Relaxed surfaces of VSe (P63/mmc)

Miller indices refer to the conventional cell with roughly a = 3.7 Å, c = 6.1 Å. A slab's termination, or an adsorbate's site, needn't be the most stable one. Unless it was free, the lattice is the bulk crystal's, which may come from another functional.

A (11-20) slab (16 Se and 16 V atoms), relaxed in r2SCAN:
32
Lattice="6.0486 0 0 0 6.5504 0 0 0 27.7037" pbc="T T F"
Se 4.537 1.294 7.181
Se 1.512 5.256 7.181
V 0 3.275 7.798
V 3.024 3.275 7.799
V 0 0 8.999
V 3.024 0 8.998
Se 1.512 2.081 9.382
Se 4.537 4.47 9.382
Se 4.536 1.111 10.964
Se 1.512 5.439 10.964
V 0 3.275 11.17
V 3.024 3.275 11.169
V 0 0 12.82
V 3.024 0 12.819
Se 1.512 2.164 13.007
Se 4.536 4.386 13.007
Se 4.536 1.111 14.697
Se 1.512 5.439 14.697
V 0 3.275 14.884
V 3.024 3.275 14.884
V 0 0 16.533
V 3.024 0 16.534
Se 1.512 2.164 16.739
Se 4.536 4.386 16.739
Se 4.537 1.195 18.321
Se 1.512 5.356 18.321
V 0 3.275 18.704
V 3.024 3.275 18.706
V 0 0 19.906
V 3.024 0 19.905
Se 1.512 1.981 20.523
Se 4.537 4.569 20.523

A (11-21) slab (48 Se and 48 V atoms), relaxed in r2SCAN with the first 36 atoms held:
96
Lattice="11.6095 0 0 1.5406 14.1158 0 0 0 25.4098" pbc="T T F"
Se 10.935 2.729 10.939
Se 5.599 6.179 10.875
Se 11.705 9.787 10.939
Se 6.37 13.237 10.875
V 6.637 3.784 11.334
V 7.407 10.842 11.334
V 0.346 0.349 11.41
V 1.116 7.407 11.41
Se 7.658 1.405 11.805
Se 8.428 8.463 11.805
Se 2.154 5.012 11.869
Se 2.924 12.07 11.869
V 5.061 1.364 12.233
V 5.832 8.422 12.233
V 11.15 4.988 12.309
V 11.92 12.045 12.309
Se 2.448 1.34 12.673
Se 8.554 4.947 12.737
Se 3.218 8.398 12.673
Se 9.324 12.005 12.737
V 4.256 6.002 13.132
V 5.026 13.06 13.132
V 9.574 2.568 13.208
V 10.345 9.626 13.208
Se 5.277 3.623 13.603
Se 6.047 10.681 13.603
Se 10.612 0.172 13.667
Se 11.383 7.23 13.667
V 2.68 3.582 14.031
V 3.451 10.64 14.031
V 7.999 0.148 14.107
V 8.769 7.206 14.107
Se 5.402 0.107 14.534
Se 11.676 3.558 14.471
Se 6.173 7.165 14.534
Se 12.447 10.616 14.471
Se 10.478 1.694 7.182
Se 11.248 8.752 7.182
Se 6.576 0.02 7.956
V 12.237 6.6 7.982
Se 7.346 7.078 7.956
V 13.007 13.658 7.982
Se 1.646 4.164 8.082
Se 2.416 11.222 8.082
V 10.776 3.795 8.653
V 11.547 10.853 8.653
V 4.376 0.628 8.931
V 5.146 7.686 8.931
Se 8.132 3.856 9.002
Se 8.902 10.914 9.002
Se 1.799 0.565 9.133
Se 2.569 7.623 9.133
V 9.387 1.491 9.371
V 6.727 1.913 9.439
V 10.158 8.549 9.371
V 7.498 8.971 9.439
V 3.331 5.24 9.675
V 4.101 12.298 9.675
Se 4.52 2.918 10.029
Se 10.796 6.154 10.001
Se 5.291 9.976 10.029
Se 11.566 13.211 10.001
V 8.192 6.187 10.326
V 8.962 13.245 10.326
V 1.913 2.771 10.459
V 2.683 9.829 10.459
V 7.128 4.785 15.04
V 7.898 11.843 15.04
Se 2.888 5.961 15.323
Se 3.658 13.019 15.323
Se 8.156 2.422 15.473
Se 8.926 9.48 15.473
V 4.756 2.452 15.795
V 12.002 5.694 15.849
V 5.527 9.51 15.795
V 12.772 12.752 15.849
V 9.757 0.646 16.024
V 10.528 7.704 16.024
V 1.647 2.14 16.277
V 2.418 9.198 16.277
Se 9.262 5.67 16.386
Se 10.032 12.728 16.386
V 10.455 3.33 16.641
V 11.226 10.388 16.641
V 4.892 6.704 16.662
V 5.662 13.762 16.662
V 3.179 4.029 16.942
V 3.949 11.086 16.942
Se 5.686 4.408 17.227
Se 6.456 11.466 17.227
Se 11.443 0.932 17.605
Se 12.213 7.99 17.605
Se 3.587 1.681 17.917
Se 0.9 4.19 17.853
Se 4.357 8.739 17.917
Se 1.67 11.248 17.853

A (20-21) slab (56 Se and 56 V atoms, net moment 1.7 μB), relaxed in r2SCAN with the first 44 atoms held:
112
Lattice="7.4355 0 0 0 25.0656 0 0 0 27.2056" pbc="T T F"
Se 1.793 2.377 11.909
Se 5.511 2.377 11.909
Se 0.066 14.91 11.909
Se 3.784 14.91 11.909
V 3.639 7.046 12.022
V 7.356 7.046 12.022
V 1.938 19.579 12.022
V 5.656 19.579 12.022
Se 1.793 11.715 12.136
Se 5.511 11.715 12.136
Se 0.066 24.248 12.136
Se 3.784 24.248 12.136
V 3.639 9.965 12.812
V 7.356 9.965 12.812
V 1.938 22.498 12.812
V 5.656 22.498 12.812
Se 1.793 8.215 13.489
Se 5.511 8.215 13.489
Se 0.066 20.748 13.489
Se 3.784 20.748 13.489
V 1.938 0.351 13.603
V 5.656 0.351 13.603
V 3.639 12.884 13.603
V 7.356 12.884 13.603
Se 0.066 5.021 13.716
Se 3.784 5.021 13.716
Se 1.793 17.553 13.716
Se 5.511 17.553 13.716
V 1.938 3.271 14.393
V 5.656 3.271 14.393
V 3.639 15.803 14.393
V 7.356 15.803 14.393
Se 0.066 1.521 15.07
Se 3.784 1.521 15.07
Se 1.793 14.054 15.07
Se 5.511 14.054 15.07
V 1.938 6.19 15.184
V 5.656 6.19 15.184
V 3.639 18.723 15.184
V 7.356 18.723 15.184
Se 0.066 10.859 15.297
Se 3.784 10.859 15.297
Se 1.793 23.392 15.297
Se 5.511 23.392 15.297
Se 0.235 3.508 7.187
Se 0.16 7.014 7.342
Se 3.932 6.822 7.372
V 1.992 5.257 7.872
Se 4.985 24.75 7.901
V 5.857 5.156 8.085
V 6.508 1.707 8.41
Se 4.122 3.194 8.698
Se 1.36 0.302 8.823
V 5.726 7.808 8.937
Se 0.101 12.625 8.922
Se 3.826 12.606 8.92
V 2.038 7.723 8.961
V 1.575 2.897 9.309
V 6.673 24.173 9.649
V 1.962 10.965 9.711
V 5.705 10.953 9.711
V 3.542 23.507 9.659
V 4.493 0.959 10.076
Se 5.664 21.92 10.094
Se 0.123 9.107 10.305
Se 3.811 9.114 10.293
Se 1.633 21.791 10.26
Se 1.79 5.647 10.462
V 1.967 13.625 10.459
V 5.667 13.627 10.461
Se 0.068 18.412 10.54
Se 3.808 18.419 10.484
Se 5.563 5.867 10.591
V 7.25 1.23 10.666
V 3.708 20.887 10.902
V 7.298 4.023 11.234
V 3.769 4.094 11.205
V 1.918 16.776 11.345
V 5.697 16.755 11.345
V 7.351 21.526 15.867
V 3.629 21.556 15.882
V 5.657 9.134 16.009
V 1.934 9.157 16.024
Se 0.072 7.372 16.562
Se 3.789 7.376 16.56
Se 1.788 19.954 16.658
Se 5.495 19.958 16.657
V 3.628 24.666 16.737
V 7.346 24.669 16.74
V 2.183 12.22 16.849
Se 3.78 16.72 16.839
Se 1.787 4.131 16.945
Se 5.505 4.135 16.946
V 5.414 12.172 16.856
Se 0.052 16.703 16.85
V 5.643 15.037 17.355
V 1.957 15.059 17.357
V 3.625 2.267 17.496
V 7.34 2.27 17.496
V 7.433 10.906 17.795
Se 0.067 13.288 18.225
Se 1.769 0.609 18.281
Se 5.486 0.608 18.282
V 3.617 5.479 18.302
V 7.339 5.496 18.293
Se 3.791 13.457 18.38
Se 5.355 9.988 18.525
Se 1.988 9.929 18.586
V 3.633 8.053 18.999
V 7.329 8.205 18.958
Se 1.74 6.498 19.826
Se 5.507 6.493 19.828

A (21-30) slab (24 Se and 24 V atoms), relaxed in r2SCAN with the first 20 atoms held:
48
Lattice="6.0486 0 0 0 9.9093 0 0 0 29.3054" pbc="T T F"
Se 4.536 7.18 11.791
V 0 5.041 12.195
V 3.024 5.041 12.195
Se 1.512 2.922 12.582
Se 4.536 0.929 12.933
V 0 8.719 13.319
V 3.024 8.719 13.319
Se 1.512 6.581 13.724
Se 4.536 4.39 14.249
V 0 2.251 14.653
V 3.024 2.251 14.653
Se 1.512 0.132 15.039
Se 4.536 8.049 15.39
V 0 5.93 15.777
V 3.024 5.93 15.777
Se 1.512 3.791 16.181
Se 4.536 1.601 16.706
V 0 9.371 17.11
V 3.024 9.371 17.11
Se 1.512 7.252 17.497
Se 1.513 7.933 7.549
Se 4.556 6.355 7.822
V 2.096 0.073 8.65
Se 1.508 2.496 8.714
V 0.034 4.587 8.677
V 2.974 4.64 8.659
Se 4.561 0.089 9.122
V 3.126 7.704 9.594
V 5.951 7.746 9.561
Se 1.5 5.812 10.275
Se 4.519 3.725 10.497
V 3.045 1.596 10.812
V 5.999 1.614 10.814
Se 1.521 9.357 11.151
Se 4.476 5.263 17.869
V 0.007 3.22 18.189
V 3.019 3.137 18.278
Se 1.505 1.027 18.594
Se 4.548 8.622 19.075
V 6.042 6.512 19.597
V 2.932 6.606 19.666
Se 1.481 4.354 20.014
V 5.944 0.315 20.427
V 2.884 9.854 20.416
V 5.264 3.752 20.916
Se 1.308 8.146 21.217
Se 4.228 1.652 21.642
Se 4.419 5.877 21.568

A (10-12) slab (24 Se and 24 V atoms), relaxed in r2SCAN:
48
Lattice="7.4355 0 0 0 8.916 0 0 0 26.3847" pbc="T T F"
Se 1.794 2.213 7.253
Se 5.511 2.213 7.253
V 3.623 3.978 7.765
V 7.34 3.978 7.765
Se 1.773 5.96 7.828
Se 5.491 5.96 7.828
V 1.928 8.607 7.866
V 5.645 8.607 7.866
Se 0.06 8.794 9.549
Se 3.778 8.794 9.549
V 1.933 1.769 9.842
V 5.651 1.769 9.842
V 3.622 6.158 9.76
V 7.34 6.158 9.76
Se 0.065 3.568 10.27
Se 3.783 3.568 10.27
Se 1.789 6.36 11.683
Se 5.507 6.36 11.683
V 1.932 3.759 12.116
V 5.65 3.759 12.116
V 3.637 8.178 12.113
V 7.355 8.178 12.113
Se 1.793 1.123 12.418
Se 5.511 1.123 12.418
Se 0.065 3.968 13.967
Se 3.783 3.968 13.967
V 3.644 1.333 14.269
V 7.362 1.333 14.269
V 1.94 5.83 14.271
V 5.657 5.83 14.271
Se 0.07 7.648 14.701
Se 3.788 7.648 14.701
Se 1.794 1.524 16.115
Se 5.512 1.524 16.115
V 3.643 3.322 16.542
V 7.361 3.322 16.542
V 1.955 7.849 16.625
V 5.673 7.849 16.625
Se 1.799 5.213 16.836
Se 5.517 5.213 16.836
V 3.649 5.4 18.519
V 7.367 5.4 18.519
V 1.954 1.113 18.619
V 5.672 1.113 18.619
Se 0.086 8.048 18.556
Se 3.804 8.048 18.556
Se 0.065 2.879 19.131
Se 3.783 2.879 19.131
